Relaxed point defects in MgB2C2 (Cmce)

Each is one defect in a periodic cell, named by the atoms that it adds and removes. Nearby atoms may have rearranged, and its site needn't be the most stable one. Unless it was free, the lattice is the bulk crystal's, which may come from another functional.

Mg in place of one C atom (B48C47Mg25, charge +3, atomic moments summing to 0.4 μB), loosely relaxed in r2SCAN:
120
Lattice="-5.4405 -4.7144 7.4135 -5.4405 4.7144 -7.4135 0 -9.4288 -7.4135" pbc="T T T"
C -5.43 -5.473 -13.196
B -5.428 -3.888 -13.233
Mg -5.432 -2.664 -11.226
Mg -5.481 -6.741 -11.077
C -4.085 -1.65 -9.469
C -6.791 -1.648 -9.488
B -5.439 -0.836 -9.483
C -5.438 0.746 -9.454
B -4.054 -7.907 -9.307
B -8.152 -5.593 -9.277
B -2.713 -5.592 -9.287
B -6.825 -3.21 -9.314
B -4.044 -3.214 -9.313
B -6.835 -7.919 -9.241
C -6.788 -6.359 -9.091
C -4.079 -6.361 -9.102
B -5.434 -5.546 -9.089
C -5.434 -3.964 -9.115
Mg -5.407 -2.096 -7.53
Mg -5.421 -7.351 -7.361
Mg -7.061 -4.728 -7.441
Mg -3.784 -4.73 -7.443
Mg -5.44 2.099 -7.378
C -9.509 -7.791 -5.807
C -1.34 -7.787 -5.831
B -5.415 -3.894 -5.76
C -4.064 -3.067 -5.758
C -5.418 -5.472 -5.729
C -6.766 -3.073 -5.747
C -8.147 -10.132 -5.566
C -2.712 -10.123 -5.637
B -8.14 -8.544 -5.589
B -2.711 -8.537 -5.632
B -9.467 -6.234 -5.637
B -1.376 -6.228 -5.643
C -8.141 -5.413 -5.58
C -2.694 -5.403 -5.592
B -8.114 -3.852 -5.579
B -2.704 -3.837 -5.599
B -6.792 -1.518 -5.615
B -4.045 -1.524 -5.573
C -8.135 -0.674 -5.567
B -6.826 3.213 -5.601
B -4.043 3.208 -5.552
B -6.809 -6.223 -5.538
B -4.029 -6.217 -5.543
C -5.426 -10.192 -5.444
B -5.424 -8.602 -5.393
C -6.773 -7.79 -5.378
C -4.069 -7.785 -5.395
C -5.427 -0.758 -5.431
C -2.695 -0.688 -5.438
B -5.453 0.83 -5.422
C -6.791 1.645 -5.43
C -4.105 1.643 -5.391
Mg -5.469 -2.69 -3.757
Mg -7.099 -9.383 -3.708
Mg -3.711 -9.359 -3.73
Mg -9.159 -4.818 -3.695
Mg -1.66 -4.772 -3.722
Mg -7.111 0.017 -3.691
Mg -4.063 0.005 -3.708
Mg -5.423 -6.794 -3.627
C -4.074 -11.06 -2.065
C -6.778 -11.044 -2.065
B -5.426 -10.226 -2.059
C -4.111 -1.646 -2.056
B -6.82 -12.587 -1.954
C -5.431 -8.657 -2.03
C -6.807 -1.652 -2.033
B -5.466 -0.835 -2.043
C -2.711 0.702 -2.006
C -5.449 0.758 -2.043
B -4.033 -12.633 -1.932
C -8.16 -8.736 -1.865
C -2.709 -8.734 -1.858
B -2.716 -5.605 -1.856
C -2.72 -4.022 -1.874
B -4.05 -3.211 -1.887
B -1.398 -3.214 -1.875
B -8.166 -0.892 -1.854
B -2.753 -0.891 -1.923
C -8.163 0.691 -1.861
B -6.833 -7.924 -1.821
B -4.035 -7.919 -1.823
B -8.159 -5.617 -1.814
C -8.161 -4.039 -1.809
B -9.479 -3.231 -1.804
B -6.839 -3.218 -1.849
C -1.363 -1.632 -1.773
C -5.442 -3.96 -1.666
C -9.528 -1.654 -1.665
C -6.792 -6.367 -1.624
C -4.083 -6.359 -1.641
B -5.441 -5.546 -1.628
Mg -5.421 -11.49 -0.111
Mg -5.439 -2.082 -0.102
Mg -1.654 0.018 -0.07
Mg -5.447 -7.385 0.031
Mg -7.091 -4.739 0.031
Mg -3.801 -4.716 -0.028
Mg -9.205 -0.009 -0.011
B -5.437 -3.836 1.698
C -4.082 -3.103 1.656
B -2.701 -3.817 1.826
C -6.795 -3.116 1.794
B -4.034 -1.495 1.766
B -3.775 -6.374 1.928
B -8.196 -3.823 1.913
B -6.825 -1.502 1.855
C -5.419 -10.203 1.965
B -5.421 -8.651 1.999
C -6.735 -7.808 1.986
C -4.083 -7.819 2.014
B -6.908 -6.305 2.014
Mg -5.253 -2.426 3.608
Mg -6.758 -4.722 3.725
Mg -5.277 -7.012 3.804
C -5.442 -3.961 5.577
B -5.427 -5.55 5.675

Mg in place of one B atom (B47C48Mg25, charge -1), relaxed in r2SCAN:
120
Lattice="-5.4405 -4.7144 7.4135 -5.4405 4.7144 -7.4135 0 -9.4288 -7.4135" pbc="T T T"
B -5.415 -3.943 -13.241
C -5.436 -5.498 -13.046
Mg -5.381 -2.566 -11.284
Mg -5.43 -6.805 -11.042
C -6.835 -1.662 -9.431
C -4.126 -1.658 -9.376
B -5.487 -0.849 -9.408
B -2.758 -5.617 -9.336
B -6.857 -3.216 -9.298
B -4.089 -3.226 -9.314
C -5.481 0.731 -9.337
B -6.87 -7.943 -9.24
B -4.094 -7.948 -9.239
B -8.199 -5.612 -9.192
C -4.121 -6.378 -9.116
B -5.475 -5.562 -9.093
C -5.472 -3.985 -9.149
C -6.832 -6.379 -9.038
Mg -3.762 -4.73 -7.456
Mg -5.384 -2.056 -7.484
Mg -6.976 -4.622 -7.38
Mg -5.483 -7.303 -7.34
Mg -5.474 2.082 -7.309
C -9.533 -7.933 -6.127
Mg -9.276 -5.956 -6.026
C -5.347 -5.431 -5.853
C -1.331 -7.784 -5.799
B -5.35 -3.842 -5.808
C -6.702 -3.004 -5.818
C -4.021 -3.034 -5.778
B -8.156 -8.539 -5.69
C -8.14 -10.129 -5.567
B -4.001 -6.201 -5.596
B -1.366 -6.18 -5.564
C -2.686 -5.386 -5.643
B -2.671 -3.807 -5.609
B -6.776 -1.458 -5.634
B -4.004 -1.482 -5.584
C -8.128 -0.682 -5.593
C -2.704 -10.114 -5.515
B -2.692 -8.52 -5.523
C -2.683 -0.671 -5.533
B -6.822 3.205 -5.472
B -4.03 3.206 -5.495
C -5.422 -10.165 -5.426
B -5.42 -8.577 -5.389
C -6.769 -7.752 -5.427
B -6.706 -6.143 -5.445
B -8.006 -3.746 -5.364
C -5.395 -0.729 -5.389
C -6.778 1.64 -5.359
C -4.058 -7.759 -5.328
C -9.468 -3.058 -5.285
B -5.408 0.844 -5.347
C -4.056 1.648 -5.334
C -7.792 -5.219 -4.996
Mg -7.12 -9.385 -3.755
Mg -5.465 -2.644 -3.804
Mg -3.78 -9.43 -3.678
Mg -1.695 -4.714 -3.695
Mg -7.084 0.001 -3.733
Mg -3.806 -0.015 -3.712
Mg -5.413 -6.81 -3.604
Mg -9.314 -4.779 -3.632
C -6.84 -11.099 -2.111
C -6.836 -1.67 -2.096
C -4.128 -1.668 -2.053
B -5.482 -0.854 -2.063
B -6.881 -12.676 -1.974
C -4.122 -11.09 -2.027
B -5.479 -10.282 -2.042
C -5.474 -8.699 -1.98
C -5.481 0.729 -2.009
B -4.086 -12.668 -1.948
C -8.195 -8.751 -1.902
C -2.76 -4.039 -1.854
B -6.874 -3.233 -1.888
B -4.093 -3.236 -1.898
B -8.2 -0.906 -1.928
B -2.765 -0.909 -1.856
C -8.199 0.671 -1.923
C -2.766 0.666 -1.87
C -2.754 -8.75 -1.777
B -6.863 -7.938 -1.808
B -4.088 -7.945 -1.771
B -8.202 -5.615 -1.783
B -2.754 -5.62 -1.844
C -8.202 -4.037 -1.782
B -9.53 -3.235 -1.766
B -1.426 -3.229 -1.785
C -5.48 -3.984 -1.702
C -9.565 -1.661 -1.673
C -6.832 -6.38 -1.612
C -4.124 -6.376 -1.648
B -5.482 -5.568 -1.642
C -1.399 -1.663 -1.638
Mg -5.601 -11.774 -0.203
Mg -5.437 -2.091 -0.083
Mg -9.197 -0.112 -0.06
Mg -7.091 -4.701 0.019
Mg -3.804 -4.726 0.002
Mg -1.747 -0.047 0.009
Mg -5.472 -7.348 0.125
C -4.062 -3.056 1.64
C -5.405 -5.452 1.691
B -5.41 -3.874 1.655
C -6.768 -3.062 1.66
B -2.698 -3.828 1.831
B -6.81 -1.493 1.808
B -4.032 -1.49 1.816
B -6.798 -6.194 1.886
B -4.015 -6.221 1.882
B -8.13 -3.817 1.883
C -6.763 -7.748 2.021
B -5.434 -8.591 2.158
C -5.548 -10.131 2.386
Mg -5.462 -2.607 3.598
Mg -5.414 -6.798 3.791
C -5.485 -3.996 5.595
B -5.486 -5.562 5.73

B in place of one C atom (B49C47Mg24, charge -1), loosely relaxed in r2SCAN:
120
Lattice="-5.4405 -4.7144 7.4135 -5.4405 4.7144 -7.4135 0 -9.4288 -7.4135" pbc="T T T"
B -5.437 -3.881 -13.161
C -5.437 -5.461 -13.114
Mg -5.442 -2.615 -11.197
Mg -5.442 -6.807 -11.035
C -6.799 -1.648 -9.462
C -4.093 -1.645 -9.458
B -5.446 -0.828 -9.446
C -5.446 0.752 -9.392
B -8.167 -5.605 -9.264
B -2.723 -5.605 -9.268
B -6.839 -3.213 -9.306
B -4.051 -3.211 -9.302
B -6.838 -7.928 -9.223
B -4.053 -7.926 -9.229
C -6.799 -6.362 -9.066
C -4.093 -6.36 -9.071
B -5.446 -5.543 -9.074
C -5.445 -3.962 -9.116
Mg -5.44 -2.087 -7.484
Mg -9.229 -9.43 -7.405
Mg -1.653 -9.427 -7.407
Mg -7.097 -4.707 -7.412
Mg -3.786 -4.71 -7.41
Mg -5.443 -7.332 -7.332
Mg -5.443 2.089 -7.321
C -9.527 -7.778 -5.761
C -1.346 -7.779 -5.755
B -5.437 -3.889 -5.757
C -6.784 -3.071 -5.751
C -4.09 -3.07 -5.753
C -5.438 -5.474 -5.737
B -8.161 -8.529 -5.556
B -2.714 -8.529 -5.552
B -9.486 -6.216 -5.597
B -1.389 -6.217 -5.592
C -8.154 -5.413 -5.564
C -2.721 -5.413 -5.565
B -6.816 -1.498 -5.579
B -4.058 -1.497 -5.586
C -8.128 -0.688 -5.552
C -2.745 -0.689 -5.557
C -8.167 -10.098 -5.542
C -2.707 -10.098 -5.545
B -6.83 -6.221 -5.536
B -4.046 -6.22 -5.532
B -8.147 -3.84 -5.543
B -2.728 -3.841 -5.548
B -6.827 3.221 -5.513
B -4.047 3.221 -5.507
C -5.438 -10.171 -5.407
B -5.437 -8.598 -5.37
C -6.787 -7.781 -5.367
C -4.086 -7.779 -5.362
C -5.436 -0.751 -5.384
B -5.438 0.834 -5.353
C -6.788 1.655 -5.356
C -4.087 1.656 -5.353
Mg -5.442 -2.63 -3.788
Mg -7.084 -9.428 -3.705
Mg -3.799 -9.433 -3.707
Mg -9.234 -4.706 -3.702
Mg -1.648 -4.701 -3.699
Mg -7.101 0.001 -3.706
Mg -3.78 -0.004 -3.71
Mg -5.442 -6.806 -3.642
C -6.798 -11.081 -2.056
C -4.094 -11.079 -2.052
B -5.446 -10.263 -2.054
C -5.446 -8.681 -2.021
C -6.799 -1.646 -2.05
C -4.093 -1.644 -2.046
B -5.446 -0.829 -2.049
C -5.446 0.755 -2.005
B -6.837 -12.644 -1.891
B -4.053 -12.643 -1.887
C -8.165 -8.743 -1.854
C -2.726 -8.743 -1.855
B -8.161 -5.602 -1.857
B -2.729 -5.604 -1.862
B -6.837 -3.217 -1.904
B -4.053 -3.215 -1.9
B -6.835 -7.926 -1.827
B -4.056 -7.925 -1.832
C -8.165 -4.028 -1.846
C -5.445 -3.964 -1.758
C -2.727 -4.028 -1.845
B -9.494 -3.214 -1.803
B -1.397 -3.214 -1.798
B -8.165 -0.892 -1.844
B -2.725 -0.891 -1.841
C -8.166 0.687 -1.846
C -2.726 0.687 -1.848
C -6.795 -6.363 -1.699
C -4.096 -6.362 -1.704
B -5.445 -5.544 -1.702
C -9.534 -1.647 -1.638
C -1.358 -1.649 -1.636
Mg -5.44 -11.516 -0.079
Mg -5.441 -2.072 -0.086
Mg -7.054 -4.739 0.023
Mg -3.823 -4.741 0.025
Mg -5.441 -7.304 0.111
B -5.438 -5.469 1.606
B -5.437 -3.815 1.58
C -6.805 -3.025 1.633
C -4.07 -3.023 1.634
B -8.164 -3.818 1.841
B -2.713 -3.819 1.841
B -6.842 -1.48 1.818
B -4.034 -1.478 1.814
B -6.88 -6.251 1.863
B -3.996 -6.249 1.862
C -5.437 -10.187 2.022
B -5.436 -8.603 2.068
C -6.81 -7.81 2.083
C -4.062 -7.805 2.084
Mg -5.441 -2.674 3.592
Mg -5.441 -6.738 3.724
C -5.445 -3.964 5.72
B -5.446 -5.548 5.765

B in place of one Mg atom (B49C48Mg23, charge +1), loosely relaxed in r2SCAN:
120
Lattice="-5.4405 -4.7144 7.4135 -5.4405 4.7144 -7.4135 0 -9.4288 -7.4135" pbc="T T T"
B -5.44 -3.868 -13.192
C -5.459 -5.44 -13.113
Mg -5.466 -2.626 -11.21
Mg -5.425 -6.763 -11.064
C -6.815 -1.677 -9.476
C -4.109 -1.67 -9.482
B -5.463 -0.857 -9.473
C -5.47 0.721 -9.435
B -4.066 -7.944 -9.253
B -2.734 -5.623 -9.326
B -6.847 -3.239 -9.304
B -4.065 -3.232 -9.335
B -8.176 -5.635 -9.205
C -4.101 -6.378 -9.1
B -5.453 -5.56 -9.071
C -5.454 -3.983 -9.119
B -6.812 -7.942 -9.05
C -6.8 -6.389 -8.998
Mg -5.454 -2.083 -7.5
B -8.225 -9.424 -7.41
Mg -7.091 -4.7 -7.39
Mg -3.762 -4.689 -7.441
Mg -5.444 2.117 -7.36
Mg -5.349 -7.275 -7.303
C -8.158 -10.079 -6.051
C -1.36 -7.765 -5.77
B -5.446 -3.859 -5.759
C -4.095 -3.039 -5.774
B -8.191 -8.427 -5.692
C -9.552 -7.737 -5.721
C -5.451 -5.443 -5.709
C -6.797 -3.039 -5.749
B -4.095 3.257 -5.699
B -2.731 -8.522 -5.562
B -9.511 -6.183 -5.567
B -1.405 -6.192 -5.601
C -2.731 -5.376 -5.567
B -2.73 -3.796 -5.565
B -6.832 -1.473 -5.564
B -4.052 -1.473 -5.609
C -2.723 -0.654 -5.584
C -5.465 -10.16 -5.456
C -2.731 -10.097 -5.529
B -6.851 -6.186 -5.506
B -4.058 -6.184 -5.52
C -8.173 -5.375 -5.547
B -8.17 -3.795 -5.55
C -8.166 -0.668 -5.498
B -6.84 3.237 -5.481
B -5.451 -8.58 -5.4
C -6.809 -7.764 -5.383
C -4.101 -7.763 -5.371
C -5.436 -0.721 -5.374
B -5.442 0.869 -5.352
C -4.077 1.706 -5.427
C -6.797 1.671 -5.312
Mg -7.092 -9.411 -3.776
Mg -5.443 -2.633 -3.792
Mg -3.778 -9.431 -3.688
Mg -9.257 -4.718 -3.71
Mg -1.664 -4.713 -3.709
Mg -3.777 -0.004 -3.733
Mg -5.444 -6.8 -3.626
Mg -7.089 -0.017 -3.641
C -6.809 -11.1 -2.107
B -5.453 -10.299 -2.066
C -4.089 -11.132 -1.984
C -5.446 -8.708 -2.047
C -6.819 -1.666 -2.028
C -4.11 -1.666 -2.042
B -5.46 -0.85 -2.012
C -5.476 0.729 -1.954
B -6.85 -12.667 -1.942
C -8.175 -8.761 -1.92
B -6.84 -7.956 -1.85
B -8.178 -5.635 -1.866
B -2.739 -5.634 -1.859
C -8.182 -4.056 -1.872
C -2.741 -4.054 -1.854
B -9.52 -3.246 -1.855
B -6.86 -3.245 -1.916
B -4.066 -3.246 -1.899
B -2.739 -0.909 -1.854
C -2.741 0.666 -1.893
C -2.734 -8.777 -1.834
B -4.062 -7.957 -1.815
B -1.413 -3.238 -1.81
B -4.106 -12.685 -1.713
C -6.807 -6.391 -1.661
C -4.104 -6.39 -1.651
B -5.455 -5.57 -1.661
C -5.461 -3.988 -1.719
C -9.562 -1.691 -1.706
B -8.2 -1.003 -1.724
C -1.369 -1.665 -1.643
C -8.171 0.65 -1.358
Mg -5.448 -11.542 -0.056
Mg -5.349 -2.159 -0.115
Mg -7.093 -4.727 -0.03
Mg -3.757 -4.742 0.023
Mg -1.633 0.001 -0.004
Mg -5.456 -7.346 0.08
C -6.791 -3.042 1.581
B -6.801 -1.489 1.638
C -5.443 -5.445 1.707
B -5.443 -3.869 1.654
C -4.089 -3.052 1.679
B -8.168 -3.794 1.79
B -4.056 -1.486 1.829
B -6.838 -6.191 1.883
B -4.057 -6.198 1.92
B -2.723 -3.807 1.906
C -5.461 -10.152 2.023
C -6.804 -7.754 2.049
B -5.454 -8.574 2.053
C -4.097 -7.76 2.061
Mg -5.424 -2.666 3.647
Mg -5.463 -6.802 3.791
C -5.47 -3.989 5.689
B -5.449 -5.561 5.77
